Relaxed crystal structures

Sn (Im-3m), relaxed in r2SCAN:
{"group": "Im-3m", "cell": {"a": 3.772}, "sites": [["Sn", "2a", 0, 0, 0]]}

Sn (Fd-3m), relaxed in r2SCAN:
{"group": "Fd-3m", "origin": 1, "cell": {"a": 6.566}, "sites": [["Sn", "8a", 0, 0, 0]]}

Sn (Ia-3), relaxed in r2SCAN:
{"group": "Ia-3", "cell": {"a": 8.017}, "sites": [["Sn", "16c", 0.1023, 0.1023, 0.1023]]}

Sn (I4/mmm), relaxed in r2SCAN:
{"group": "I4/mmm", "cell": {"a": 8.03, "c": 4.649}, "sites": [["Sn", "8h", 0.1786, 0.1786, 0]]}

Sn (R-3), relaxed in r2SCAN:
{"group": "R-3", "cell": {"a": 11.381, "c": 6.735}, "sites": [["Sn", "6c", 0, 0, 0.2835], ["Sn", "18f", 0.2284, 0.9611, 0.2314]]}

Sn (C2/m), relaxed in r2SCAN:
{"group": "C2/m", "cell": {"a": 16.658, "b": 4.656, "c": 7.649, "beta": 96.89}, "sites": [["Sn", "4i", 0.4453, 0.5, 0.1281], ["Sn", "4i", 0.4407, 0, 0.3471], ["Sn", "4i", 0.2877, 0.5, 0.9441], ["Sn", "4i", 0.2729, 0, 0.4147]]}

Sn (P2/m), relaxed in r2SCAN:
{"group": "P2/m", "cell": {"a": 8.694, "b": 4.652, "c": 7.584, "beta": 105.84}, "sites": [["Sn", "2m", 0.891, 0, 0.1082], ["Sn", "2m", 0.5826, 0, 0.8657], ["Sn", "2n", 0.8774, 0.5, 0.3271], ["Sn", "2n", 0.5412, 0.5, 0.3329]]}

Sn (Pmma), relaxed in r2SCAN:
{"group": "Pmma", "cell": {"a": 4.648, "b": 11.803, "c": 6.834}, "sites": [["Sn", "4k", 0.25, 0.1227, 0.1219], ["Sn", "4k", 0.25, 0.3098, 0.3805], ["Sn", "2f", 0.25, 0.5, 0.1218]]}

Sn (C2/m), relaxed in r2SCAN:
{"group": "C2/m", "cell": {"a": 23.776, "b": 4.541, "c": 7.687, "beta": 99.12}, "sites": [["Sn", "4i", 0.2672, 0, 0.8833], ["Sn", "4i", 0.2649, 0, 0.3824], ["Sn", "4i", 0.3867, 0, 0.0092], ["Sn", "4i", 0.3855, 0, 0.3799], ["Sn", "4i", 0.4436, 0.5, 0.9074], ["Sn", "4i", 0.4433, 0.5, 0.5373]]}

Sn (C2/m), relaxed in r2SCAN:
{"group": "C2/m", "cell": {"a": 39.642, "b": 4.578, "c": 7.659, "beta": 95.42}, "sites": [["Sn", "4i", 0.26, 0, 0.8812], ["Sn", "4i", 0.2585, 0, 0.3807], ["Sn", "4i", 0.3312, 0, 0.9825], ["Sn", "4i", 0.3302, 0, 0.3541], ["Sn", "4i", 0.3648, 0.5, 0.87], ["Sn", "4i", 0.3642, 0.5, 0.4991], ["Sn", "4i", 0.4321, 0.5, 0.0308], ["Sn", "4i", 0.4317, 0.5, 0.4033], ["Sn", "4i", 0.4663, 0, 0.9199], ["Sn", "4i", 0.4662, 0, 0.5472]]}

Sn (P63/mmc), relaxed in r2SCAN:
{"group": "P6_3/mmc", "cell": {"a": 4.629, "c": 7.624}, "sites": [["Sn", "4f", "1/3", "2/3", 0.0629]]}

Sn (P43212), relaxed in PBE:
{"group": "P4_32_12", "cell": {"a": 6.909, "c": 7.912}, "sites": [["Sn", "4a", 0.0968, 0.0968, 0], ["Sn", "8b", 0.178, 0.3627, 0.2798]]}

Sn (Cmmm), relaxed in r2SCAN:
{"group": "Cmmm", "cell": {"a": 16.103, "b": 7.763, "c": 4.646}, "sites": [["Sn", "8p", 0.0889, 0.3152, 0], ["Sn", "8q", 0.1677, 0.1837, 0.5]]}

Sn (C2/m), relaxed in PBE:
{"group": "C2/m", "cell": {"a": 40.211, "b": 4.645, "c": 7.734, "beta": 95.39}, "sites": [["Sn", "4i", 0.2599, 0, 0.8798], ["Sn", "4i", 0.2586, 0, 0.3798], ["Sn", "4i", 0.331, 0, 0.9813], ["Sn", "4i", 0.3303, 0, 0.3537], ["Sn", "4i", 0.3647, 0.5, 0.8701], ["Sn", "4i", 0.3642, 0.5, 0.4982], ["Sn", "4i", 0.4321, 0.5, 0.0302], ["Sn", "4i", 0.4317, 0.5, 0.4037], ["Sn", "4i", 0.4663, 0, 0.9204], ["Sn", "4i", 0.4662, 0, 0.5467]]}

Sn (I41/amd), relaxed in PBE:
{"group": "I4_1/amd", "origin": 1, "cell": {"a": 5.948, "c": 3.211}, "sites": [["Sn", "4a", 0, 0, 0]]}
